Relaxed structures from a DFT study of HfF4 adsorbed on bare θ-TaN(0001), ending in Ta

They can include metastable forms and reference structures, such as a clean host or a free molecule. Learned potentials proposed many of the starting structures, and made any amorphous part.

A slab (F4HfN36Ta48), relaxed in r2SCAN+rVV10 with the first 36 atoms held:
89
Lattice="10.1499 0 0 -5.0749 8.79 0 0 0 30" pbc="T T F"
Ta 0 0 5
Ta 5.075 0 5
Ta 2.537 1.465 5
Ta 7.612 1.465 5
Ta 0 2.93 5
Ta 5.075 2.93 5
Ta -2.537 4.395 5
Ta 2.537 4.395 5
Ta 0 5.86 5
Ta 5.075 5.86 5
Ta -2.537 7.325 5
Ta 2.537 7.325 5
N 3.383 0 6.44
N 8.458 0 6.44
N 0.846 1.465 6.44
N 5.921 1.465 6.44
N -1.692 2.93 6.44
N 3.383 2.93 6.44
N 0.846 4.395 6.44
N 5.921 4.395 6.44
N -1.692 5.86 6.44
N 3.383 5.86 6.44
N -4.229 7.325 6.44
N 0.846 7.325 6.44
Ta 0 0 7.88
Ta 5.075 0 7.88
Ta 2.537 1.465 7.88
Ta 7.612 1.465 7.88
Ta 0 2.93 7.88
Ta 5.075 2.93 7.88
Ta -2.537 4.395 7.88
Ta 2.537 4.395 7.88
Ta 0 5.86 7.88
Ta 5.075 5.86 7.88
Ta -2.537 7.325 7.88
Ta 2.537 7.325 7.88
N 8.458 0 9.32
N 0.844 1.464 9.321
N 5.922 1.462 9.317
N -1.694 2.933 9.324
N 3.38 2.93 9.317
N 0.846 4.395 9.32
N 5.923 4.399 9.327
N -1.694 5.857 9.325
N 3.387 5.859 9.324
N 0.845 7.323 9.321
N 5.919 7.322 9.325
N -1.693 8.787 9.32
Ta 2.534 1.464 10.761
Ta 7.613 1.467 10.766
Ta -0.003 2.933 10.767
Ta 5.076 2.931 10.755
Ta -2.539 4.398 10.787
Ta 2.538 4.397 10.766
Ta -0.001 5.857 10.769
Ta 5.079 5.86 10.787
Ta -2.541 7.319 10.773
Ta 2.542 7.324 10.767
Ta 0 8.787 10.761
Ta 5.073 8.788 10.769
N 8.455 0.006 12.177
N 5.935 1.439 12.153
N 0.839 1.466 12.172
N 3.354 2.929 12.153
N 8.452 2.937 12.189
N 0.853 4.395 12.177
N 5.927 4.406 12.208
N -1.687 5.855 12.194
N 3.392 5.857 12.189
N 0.85 7.32 12.172
N 5.914 7.327 12.194
N -1.698 8.78 12.172
Ta -0.011 0.042 13.643
Ta 2.53 1.452 13.644
Ta 7.595 1.468 13.647
Ta 0.009 2.929 13.634
Ta 5.05 2.888 13.551
Ta 2.548 4.381 13.647
Ta 0.042 5.872 13.643
Ta 2.532 7.333 13.634
Ta -2.513 7.368 13.638
Ta -0.007 8.777 13.644
Ta -2.511 4.38 13.765
Ta 5.048 5.876 13.765
F 7.478 4.561 15.801
F 5.283 5.826 15.802
Hf 5.563 3.776 16.273
F 6.497 2.47 17.283
F 3.965 3.927 17.283

A slab (F4HfN36Ta48), relaxed in r2SCAN+rVV10 with the first 36 atoms held:
89
Lattice="10.1499 0 0 -5.0749 8.79 0 0 0 30" pbc="T T F"
Ta 0 0 5
Ta 5.075 0 5
Ta 2.537 1.465 5
Ta 7.612 1.465 5
Ta 0 2.93 5
Ta 5.075 2.93 5
Ta -2.537 4.395 5
Ta 2.537 4.395 5
Ta 0 5.86 5
Ta 5.075 5.86 5
Ta -2.537 7.325 5
Ta 2.537 7.325 5
N 3.383 0 6.44
N 8.458 0 6.44
N 0.846 1.465 6.44
N 5.921 1.465 6.44
N -1.692 2.93 6.44
N 3.383 2.93 6.44
N 0.846 4.395 6.44
N 5.921 4.395 6.44
N -1.692 5.86 6.44
N 3.383 5.86 6.44
N -4.229 7.325 6.44
N 0.846 7.325 6.44
Ta 0 0 7.88
Ta 5.075 0 7.88
Ta 2.537 1.465 7.88
Ta 7.612 1.465 7.88
Ta 0 2.93 7.88
Ta 5.075 2.93 7.88
Ta -2.537 4.395 7.88
Ta 2.537 4.395 7.88
Ta 0 5.86 7.88
Ta 5.075 5.86 7.88
Ta -2.537 7.325 7.88
Ta 2.537 7.325 7.88
N 8.456 0.001 9.32
N 0.846 1.467 9.322
N 5.918 1.46 9.323
N -1.693 2.933 9.324
N 3.382 2.926 9.321
N 0.843 4.397 9.324
N 5.924 4.393 9.321
N -1.689 5.859 9.33
N 3.383 5.859 9.319
N -4.228 7.325 9.319
N 0.841 7.324 9.327
N -1.69 8.787 9.326
Ta -0.002 0.005 10.759
Ta 2.537 1.461 10.769
Ta 7.609 1.466 10.764
Ta -0.002 2.935 10.769
Ta 5.075 2.925 10.763
Ta -2.535 4.399 10.778
Ta 2.539 4.394 10.762
Ta -0.001 5.86 10.786
Ta 5.078 5.858 10.756
Ta -2.536 7.322 10.774
Ta 2.535 7.327 10.764
Ta -0.003 8.786 10.78
N 8.459 0.007 12.173
N 0.841 1.472 12.177
N 5.921 1.459 12.183
N 3.378 2.924 12.175
N 8.448 2.935 12.189
N 0.855 4.395 12.185
N 5.918 4.386 12.175
N -1.68 5.85 12.213
N 3.392 5.857 12.164
N 0.847 7.326 12.201
N 5.886 7.332 12.158
N -1.687 8.786 12.207
Ta 10.142 0.004 13.635
Ta 2.515 1.461 13.648
Ta 7.622 1.493 13.629
Ta 0.014 2.919 13.64
Ta 5.083 2.938 13.627
Ta 2.558 4.362 13.632
Ta 5.032 5.868 13.617
Ta -2.594 7.343 13.621
Ta 2.565 7.33 13.625
Ta 5.121 0.021 13.716
Ta 7.569 4.384 13.681
Ta 0.131 5.835 13.737
F -2.515 5.858 15.368
F -0.063 5.887 15.903
F 5.175 0.001 15.99
Hf -1.297 7.445 16.192
F -2.43 7.845 17.664

A slab (F4HfN36Ta48), relaxed in r2SCAN+rVV10 with the first 36 atoms held:
89
Lattice="10.1499 0 0 -5.0749 8.79 0 0 0 30" pbc="T T F"
Ta 0 0 5
Ta 5.075 0 5
Ta 2.537 1.465 5
Ta 7.612 1.465 5
Ta 0 2.93 5
Ta 5.075 2.93 5
Ta -2.537 4.395 5
Ta 2.537 4.395 5
Ta 0 5.86 5
Ta 5.075 5.86 5
Ta -2.537 7.325 5
Ta 2.537 7.325 5
N 3.383 0 6.44
N 8.458 0 6.44
N 0.846 1.465 6.44
N 5.921 1.465 6.44
N -1.692 2.93 6.44
N 3.383 2.93 6.44
N 0.846 4.395 6.44
N 5.921 4.395 6.44
N -1.692 5.86 6.44
N 3.383 5.86 6.44
N -4.229 7.325 6.44
N 0.846 7.325 6.44
Ta 0 0 7.88
Ta 5.075 0 7.88
Ta 2.537 1.465 7.88
Ta 7.612 1.465 7.88
Ta 0 2.93 7.88
Ta 5.075 2.93 7.88
Ta -2.537 4.395 7.88
Ta 2.537 4.395 7.88
Ta 0 5.86 7.88
Ta 5.075 5.86 7.88
Ta -2.537 7.325 7.88
Ta 2.537 7.325 7.88
N 8.459 0 9.322
N 0.843 1.462 9.322
N 5.922 1.463 9.319
N -1.695 2.934 9.324
N 3.38 2.928 9.318
N 0.845 4.395 9.322
N 5.922 4.399 9.328
N -1.694 5.858 9.325
N 3.387 5.86 9.325
N 0.848 7.324 9.322
N 5.919 7.322 9.329
N -1.693 8.786 9.32
Ta 2.532 1.458 10.76
Ta 7.614 1.469 10.765
Ta -0.005 2.934 10.766
Ta 5.074 2.929 10.756
Ta -2.541 4.402 10.784
Ta 2.537 4.394 10.762
Ta 0.001 5.859 10.767
Ta 5.078 5.86 10.787
Ta -2.539 7.321 10.773
Ta 2.545 7.324 10.77
Ta 0.003 8.786 10.761
Ta 5.072 8.788 10.772
N 8.46 0.011 12.186
N 5.939 1.438 12.159
N 0.833 1.465 12.175
N -1.699 2.942 12.191
N 3.346 2.922 12.154
N 0.849 4.396 12.181
N 5.921 4.409 12.208
N -1.684 5.865 12.196
N 3.391 5.852 12.195
N 0.85 7.32 12.174
N 5.912 7.318 12.226
N -1.687 8.777 12.174
Ta 10.119 0.05 13.644
Ta 2.548 1.483 13.634
Ta 7.598 1.463 13.641
Ta 0.014 2.912 13.638
Ta 5.06 2.916 13.562
Ta 2.547 4.382 13.637
Ta 0.023 5.866 13.64
Ta -2.482 7.344 13.637
Ta 2.503 7.327 13.64
Ta -0.014 8.781 13.646
Ta -2.495 4.371 13.736
Ta 5.024 5.831 13.734
F -4.118 7.489 14.992
F 7.529 4.395 15.939
F 4.908 5.595 16.023
Hf 5.648 3.776 16.14
F 5.107 2.615 17.547

A slab (F4HfN36Ta48), relaxed in rev-vdW-DF2 with the first 36 atoms held:
89
Lattice="10.1844 0 0 -5.0922 8.8199 0 0 0 30.102" pbc="T T F"
Ta 0 0 5.017
Ta 5.092 0 5.017
Ta 2.546 1.47 5.017
Ta 7.638 1.47 5.017
Ta 0 2.94 5.017
Ta 5.092 2.94 5.017
Ta -2.546 4.41 5.017
Ta 2.546 4.41 5.017
Ta 0 5.88 5.017
Ta 5.092 5.88 5.017
Ta -2.546 7.35 5.017
Ta 2.546 7.35 5.017
N 3.394 0 6.462
N 8.487 0 6.462
N 0.849 1.47 6.462
N 5.941 1.47 6.462
N -1.698 2.94 6.462
N 3.395 2.94 6.462
N 0.849 4.41 6.462
N 5.941 4.41 6.462
N -1.698 5.88 6.462
N 3.394 5.88 6.462
N -4.243 7.35 6.462
N 0.849 7.35 6.462
Ta 0 0 7.907
Ta 5.092 0 7.907
Ta 2.546 1.47 7.907
Ta 7.638 1.47 7.907
Ta 0 2.94 7.907
Ta 5.092 2.94 7.907
Ta -2.546 4.41 7.907
Ta 2.546 4.41 7.907
Ta 0 5.88 7.907
Ta 5.092 5.88 7.907
Ta -2.546 7.35 7.907
Ta 2.546 7.35 7.907
N -1.696 2.936 9.346
N 0.852 1.468 9.353
N 5.936 1.473 9.357
N 3.399 2.938 9.36
N 0.85 4.41 9.351
N 5.935 4.408 9.356
N -1.699 5.887 9.352
N 3.396 5.88 9.352
N -4.241 7.348 9.357
N 0.846 7.351 9.353
N -1.699 8.817 9.358
N 3.394 8.818 9.351
Ta 5.087 0.005 10.811
Ta 2.551 1.467 10.813
Ta 7.634 1.466 10.797
Ta 0.006 2.937 10.793
Ta 5.089 2.944 10.828
Ta -2.546 4.411 10.783
Ta 2.552 4.408 10.804
Ta -0.002 5.883 10.801
Ta 5.091 5.878 10.807
Ta -2.548 7.353 10.822
Ta 2.543 7.351 10.799
Ta -5.089 8.815 10.803
N 8.48 0.001 12.213
N 0.854 1.465 12.215
N 5.933 1.484 12.243
N -1.671 2.893 12.172
N 3.402 2.936 12.247
N 0.857 4.408 12.21
N 5.921 4.416 12.24
N -1.699 5.91 12.22
N 3.39 5.885 12.213
N 5.94 7.337 12.236
N 0.844 7.351 12.213
N -1.704 8.811 12.247
Ta -2.497 4.365 13.556
Ta 5.084 0.006 13.684
Ta 10.17 0.021 13.671
Ta 2.542 1.47 13.694
Ta 7.652 1.469 13.677
Ta 0.011 2.925 13.68
Ta 2.51 4.418 13.671
Ta 0.019 5.854 13.683
Ta 5.022 5.939 13.73
Ta 2.501 7.371 13.676
Ta 5.136 2.951 13.844
Ta -2.55 7.313 13.825
F 5.02 5.923 15.835
F 5.342 3.357 15.936
F -2.745 6.925 15.954
Hf 6.798 4.919 16.13
F -2.271 4.205 17.509

A slab (F4HfN36Ta48), relaxed in vdW-DF2 with the first 36 atoms held:
89
Lattice="10.427 0 0 -5.2135 9.03 0 0 0 30.819" pbc="T T F"
Ta 0 0 5.137
Ta 5.214 0 5.137
Ta 2.606 1.505 5.137
Ta 7.82 1.505 5.137
Ta 0 3.01 5.137
Ta 5.214 3.01 5.137
Ta -2.606 4.515 5.137
Ta 2.606 4.515 5.137
Ta 0 6.02 5.137
Ta 5.213 6.02 5.137
Ta -2.606 7.525 5.137
Ta 2.606 7.525 5.137
N 3.475 0 6.616
N 8.689 0 6.616
N 0.869 1.505 6.616
N 6.083 1.505 6.616
N -1.738 3.01 6.616
N 3.475 3.01 6.616
N 0.869 4.515 6.616
N 6.083 4.515 6.616
N -1.738 6.02 6.616
N 3.475 6.02 6.616
N -4.345 7.525 6.616
N 0.869 7.525 6.616
Ta 0 0 8.095
Ta 5.214 0 8.095
Ta 2.606 1.505 8.095
Ta 7.82 1.505 8.095
Ta 0 3.01 8.095
Ta 5.214 3.01 8.095
Ta -2.606 4.515 8.095
Ta 2.606 4.515 8.095
Ta 0 6.02 8.095
Ta 5.213 6.02 8.095
Ta -2.606 7.525 8.095
Ta 2.606 7.525 8.095
N 0.871 1.503 9.574
N 6.078 1.508 9.58
N -1.737 3.006 9.567
N 3.479 3.008 9.582
N 0.87 4.515 9.572
N 6.077 4.513 9.579
N -1.74 6.027 9.575
N 3.478 6.019 9.573
N -4.342 7.522 9.58
N 0.866 7.525 9.575
N -1.74 9.027 9.581
N 3.475 9.028 9.572
Ta 0.005 3.007 11.049
Ta -2.608 4.517 11.042
Ta 5.208 0.004 11.069
Ta 2.611 1.501 11.071
Ta 7.816 1.503 11.054
Ta 5.21 3.014 11.091
Ta 2.614 4.513 11.06
Ta -0.003 6.024 11.058
Ta 5.214 6.016 11.068
Ta -2.61 7.526 11.085
Ta 2.605 7.526 11.055
Ta -5.211 9.025 11.06
N 8.681 0.004 12.491
N 0.873 1.5 12.495
N 6.073 1.518 12.527
N -1.715 2.969 12.453
N 3.478 3.004 12.53
N 0.879 4.515 12.489
N 6.068 4.517 12.529
N -1.742 6.046 12.507
N 3.475 6.025 12.494
N 0.867 7.526 12.493
N 6.075 7.511 12.522
N -1.744 9.021 12.532
Ta -2.551 4.47 13.898
Ta 5.206 0.011 14.015
Ta 10.406 0.027 13.999
Ta 2.603 1.506 14.025
Ta 7.841 1.499 14.004
Ta 0.013 2.991 14.01
Ta 2.56 4.522 13.998
Ta 0.028 5.99 14.012
Ta 2.554 7.549 14.005
Ta 5.123 6.093 14.071
Ta 5.26 3.009 14.194
Ta -2.602 7.492 14.173
F 5.141 6.06 16.208
F 5.498 3.438 16.325
F -2.806 7.076 16.344
Hf 6.956 5.045 16.531
F -2.287 4.295 17.879

A slab (F4HfN36Ta48), relaxed in rev-vdW-DF2 with the first 36 atoms held:
89
Lattice="10.1844 0 0 -5.0922 8.8199 0 0 0 30.102" pbc="T T F"
Ta 0 0 5.017
Ta 5.092 0 5.017
Ta 2.546 1.47 5.017
Ta 7.638 1.47 5.017
Ta 0 2.94 5.017
Ta 5.092 2.94 5.017
Ta -2.546 4.41 5.017
Ta 2.546 4.41 5.017
Ta 0 5.88 5.017
Ta 5.092 5.88 5.017
Ta -2.546 7.35 5.017
Ta 2.546 7.35 5.017
N 3.394 0 6.462
N 8.487 0 6.462
N 0.849 1.47 6.462
N 5.941 1.47 6.462
N -1.698 2.94 6.462
N 3.395 2.94 6.462
N 0.849 4.41 6.462
N 5.941 4.41 6.462
N -1.698 5.88 6.462
N 3.394 5.88 6.462
N -4.243 7.35 6.462
N 0.849 7.35 6.462
Ta 0 0 7.907
Ta 5.092 0 7.907
Ta 2.546 1.47 7.907
Ta 7.638 1.47 7.907
Ta 0 2.94 7.907
Ta 5.092 2.94 7.907
Ta -2.546 4.41 7.907
Ta 2.546 4.41 7.907
Ta 0 5.88 7.907
Ta 5.092 5.88 7.907
Ta -2.546 7.35 7.907
Ta 2.546 7.35 7.907
N 3.394 0.002 9.352
N 0.846 1.47 9.354
N 5.941 1.471 9.354
N -1.698 2.941 9.356
N 3.394 2.942 9.354
N 0.847 4.41 9.358
N 5.944 4.411 9.359
N -1.697 5.877 9.356
N 3.396 5.878 9.356
N 0.848 7.347 9.354
N 5.938 7.347 9.357
N 3.395 8.817 9.355
Ta 5.091 0.003 10.796
Ta 2.543 1.477 10.799
Ta 7.638 1.468 10.801
Ta -0.002 2.94 10.806
Ta 5.097 2.944 10.805
Ta -2.543 4.409 10.815
Ta 2.547 4.411 10.805
Ta -0.003 5.878 10.808
Ta 5.094 5.877 10.813
Ta 2.544 7.344 10.804
Ta -2.548 7.35 10.797
Ta 5.09 8.814 10.804
N 3.409 0.036 12.196
N 0.837 1.468 12.222
N 5.941 1.467 12.221
N 3.397 2.947 12.22
N 8.486 2.929 12.23
N 0.851 4.41 12.246
N 5.949 4.414 12.246
N -1.7 5.866 12.236
N 3.401 5.871 12.233
N 0.842 7.349 12.224
N 5.924 7.334 12.236
N 3.392 8.817 12.217
Ta -2.526 7.371 13.627
Ta 0.015 0.025 13.692
Ta 2.565 1.448 13.682
Ta 7.652 1.456 13.68
Ta -0.021 2.894 13.681
Ta 5.073 2.925 13.679
Ta 2.569 4.414 13.682
Ta -0.017 5.928 13.692
Ta 2.549 7.376 13.678
Ta -0.002 8.81 13.681
Ta 7.608 4.367 13.753
Ta 5.054 5.868 13.761
F 0.823 4.405 15.062
F -2.439 4.467 15.994
F 5.124 5.951 16.032
Hf -3.118 6.338 16.185
F -2.473 7.483 17.575

A slab (F4HfN36Ta48), relaxed in vdW-DF2 with the first 36 atoms held:
89
Lattice="10.427 0 0 -5.2135 9.03 0 0 0 30.819" pbc="T T F"
Ta 0 0 5.137
Ta 5.214 0 5.137
Ta 2.606 1.505 5.137
Ta 7.82 1.505 5.137
Ta 0 3.01 5.137
Ta 5.214 3.01 5.137
Ta -2.606 4.515 5.137
Ta 2.606 4.515 5.137
Ta 0 6.02 5.137
Ta 5.213 6.02 5.137
Ta -2.606 7.525 5.137
Ta 2.606 7.525 5.137
N 3.475 0 6.616
N 8.689 0 6.616
N 0.869 1.505 6.616
N 6.083 1.505 6.616
N -1.738 3.01 6.616
N 3.475 3.01 6.616
N 0.869 4.515 6.616
N 6.083 4.515 6.616
N -1.738 6.02 6.616
N 3.475 6.02 6.616
N -4.345 7.525 6.616
N 0.869 7.525 6.616
Ta 0 0 8.095
Ta 5.214 0 8.095
Ta 2.606 1.505 8.095
Ta 7.82 1.505 8.095
Ta 0 3.01 8.095
Ta 5.214 3.01 8.095
Ta -2.606 4.515 8.095
Ta 2.606 4.515 8.095
Ta 0 6.02 8.095
Ta 5.213 6.02 8.095
Ta -2.606 7.525 8.095
Ta 2.606 7.525 8.095
N 3.474 0.002 9.574
N 0.866 1.505 9.576
N 6.083 1.505 9.576
N -1.738 3.011 9.578
N 3.475 3.012 9.576
N 0.868 4.515 9.581
N 6.086 4.517 9.582
N -1.738 6.017 9.579
N 3.477 6.018 9.578
N 0.868 7.522 9.576
N 6.08 7.521 9.58
N 3.475 9.026 9.577
Ta 5.211 0.003 11.053
Ta 2.603 1.512 11.056
Ta 7.819 1.502 11.058
Ta -0.002 3.011 11.065
Ta 5.22 3.014 11.062
Ta -2.602 4.516 11.076
Ta 2.609 4.516 11.063
Ta -0.003 6.018 11.067
Ta 5.219 6.018 11.074
Ta -2.609 7.525 11.058
Ta 2.605 7.518 11.062
Ta 5.21 9.023 11.063
N 3.486 0.037 12.478
N 0.852 1.502 12.504
N 6.081 1.5 12.501
N 3.481 3.019 12.502
N 8.688 2.998 12.514
N 0.874 4.515 12.534
N 6.096 4.517 12.533
N -1.739 6.014 12.524
N 3.488 6.007 12.517
N 0.859 7.523 12.505
N 6.069 7.51 12.525
N 3.469 9.026 12.498
Ta 0.017 0.036 14.023
Ta 2.633 1.477 14.011
Ta 7.836 1.488 14.009
Ta -0.025 2.95 14.012
Ta 5.191 2.991 14.008
Ta 2.64 4.519 14.013
Ta -0.017 6.083 14.025
Ta -2.585 7.547 13.974
Ta 2.607 7.557 14.009
Ta -0.003 9.022 14.008
Ta 7.786 4.454 14.096
Ta 5.159 6.006 14.103
F 0.842 4.513 15.412
F -2.506 4.579 16.37
F 5.254 6.109 16.41
Hf -3.191 6.488 16.578
F -2.512 7.688 17.95
